Relaxed structures: Fm-3m Pd(111) on I4/mcm Co2B(101)

7 cells of Pd(111) on 3 of Co2B(101), with [1-21] along [010]; the film is strained by +2.9% and +1.0% in the plane and −1.7% along its normal. The learned potential PET-MAD placed the film on the substrate, for up to three pairs of terminations. DFT then relaxed up to 6 Å on each side of the interface, with the rest of the substrate held and the rest of the film rigid, and the same atoms of each slab alone.

The interface (B21Co42Pd42), relaxed in r2SCAN+rVV10:
105
Lattice="-2.9654 3.9182 0 -6.2829 -7.8363 0 0 0 36" pbc="T T F"
Co -8.274 -4.219 6.519
Co -4.203 -4.219 6.519
Co -3.097 -0.301 6.519
B -7.237 -2.396 6.781
B -3.166 -2.396 6.781
B -2.06 1.522 6.781
Co -6.308 -5.812 7.043
Co -5.202 -1.894 7.043
Co -4.096 2.024 7.043
Co -6.308 -3.736 8.125
Co -5.202 0.182 8.125
Co -1.131 0.182 8.125
B -8.343 -3.233 8.387
B -4.272 -3.233 8.387
B -3.166 0.685 8.387
Co -4.341 -5.329 8.649
Co -3.236 -1.411 8.649
Co -2.13 2.508 8.649
Co -6.414 -5.893 9.731
Co -5.309 -1.975 9.731
Co -4.203 1.944 9.731
B -5.378 -4.07 9.993
B -4.272 -0.152 9.993
B -0.201 -0.152 9.993
Co -7.413 -3.568 10.255
Co -3.342 -3.568 10.255
Co -2.236 0.351 10.255
Co -4.448 -5.41 11.337
Co -3.342 -1.491 11.337
Co -2.236 2.427 11.337
B -6.484 -4.907 11.599
B -5.378 -0.989 11.599
B -1.307 -0.989 11.599
Co -6.553 -7.003 11.861
Co -5.447 -3.085 11.861
Co -4.341 0.834 11.861
Co -7.524 -3.66 12.94
Co -3.445 -3.646 12.938
Co -2.347 0.254 12.955
B -7.595 -5.755 13.204
B -6.473 -1.826 13.177
B -2.408 -1.836 13.223
Co -5.552 -5.26 13.464
Co -4.434 -1.32 13.471
Co -3.348 2.598 13.47
Co -5.545 -3.178 14.504
Co -6.656 -7.094 14.563
Co -4.431 0.749 14.579
B -7.606 -2.674 14.825
B -3.549 -2.676 14.812
B -2.437 1.281 14.791
Co -7.653 -4.769 15.083
Co -6.521 -0.874 15.054
Co -2.495 -0.834 15.119
Co -5.641 -5.326 16.173
Co -4.57 -1.388 16.246
Co -3.466 2.564 16.216
B -4.586 -3.538 16.294
B -8.65 -3.482 16.416
Co -6.638 -3.036 16.587
Co -2.62 -3.003 16.6
B -3.505 0.389 16.577
Co -1.543 1.028 16.598
Pd -2.549 -1.094 18.15
Pd -4.716 -3.076 18.339
Pd -6.419 -7.576 18.431
Pd -6.966 -4.843 18.375
Pd -3.103 1.48 18.501
Pd -7.351 -1.893 18.556
Pd -5.135 -0.355 18.583
Pd -3.15 -2.844 20.637
Pd -5.384 -4.53 20.696
Pd -7.944 -3.467 20.712
Pd -5.739 -1.784 20.745
Pd -0.966 -1.172 20.683
Pd -3.504 -0.083 20.707
Pd -1.303 1.585 20.659
Pd -5.974 -6.066 22.9
Pd -3.759 -4.37 22.902
Pd -6.353 -3.266 22.935
Pd -4.116 -1.592 22.916
Pd -1.906 0.097 22.914
Pd -4.508 1.209 22.902
Pd -2.286 2.879 22.899
Pd -6.948 -4.772 25.112
Pd -4.73 -3.093 25.112
Pd -7.322 -1.973 25.112
Pd -2.511 -1.414 25.112
Pd -5.103 -0.294 25.112
Pd -0.292 0.266 25.112
Pd -2.884 1.385 25.112
Pd -5.338 -4.595 27.294
Pd -7.931 -3.475 27.294
Pd -3.12 -2.916 27.294
Pd -5.712 -1.796 27.294
Pd -3.493 -0.117 27.294
Pd -1.274 1.562 27.294
Pd -3.866 2.682 27.294
Pd -5.948 -6.092 29.504
Pd -3.729 -4.413 29.504
Pd -6.321 -3.293 29.504
Pd -4.103 -1.614 29.504
Pd -1.884 0.065 29.504
Pd -4.476 1.184 29.504
Pd -2.257 2.864 29.504

The strained slab of Fm-3m Pd(111) alone (Pd42), relaxed in r2SCAN+rVV10:
42
Lattice="-2.9654 3.9182 0 -6.2829 -7.8363 0 0 0 24" pbc="T T F"
Pd -6.984 -4.718 6.516
Pd -4.765 -3.038 6.516
Pd -7.358 -1.918 6.517
Pd -2.546 -1.36 6.516
Pd -5.138 -0.241 6.516
Pd -0.328 0.318 6.516
Pd -2.919 1.438 6.516
Pd -5.368 -4.556 8.728
Pd -7.959 -3.437 8.727
Pd -3.149 -2.877 8.727
Pd -5.741 -1.757 8.727
Pd -3.523 -0.078 8.727
Pd -1.303 1.6 8.726
Pd -3.895 2.721 8.727
Pd -5.968 -6.074 10.908
Pd -3.749 -4.394 10.908
Pd -6.341 -3.274 10.908
Pd -4.122 -1.595 10.908
Pd -1.903 0.084 10.908
Pd -4.496 1.204 10.908
Pd -2.276 2.882 10.908
Pd -6.941 -4.789 13.091
Pd -4.722 -3.109 13.091
Pd -7.314 -1.99 13.091
Pd -2.503 -1.43 13.091
Pd -5.095 -0.311 13.091
Pd -0.284 0.249 13.091
Pd -2.876 1.369 13.091
Pd -5.331 -4.611 15.274
Pd -7.923 -3.492 15.274
Pd -3.112 -2.932 15.274
Pd -5.704 -1.813 15.274
Pd -3.485 -0.134 15.274
Pd -1.266 1.546 15.274
Pd -3.859 2.665 15.274
Pd -5.94 -6.109 17.484
Pd -3.721 -4.429 17.484
Pd -6.314 -3.31 17.484
Pd -4.095 -1.631 17.484
Pd -1.876 0.048 17.484
Pd -4.468 1.168 17.484
Pd -2.249 2.847 17.484
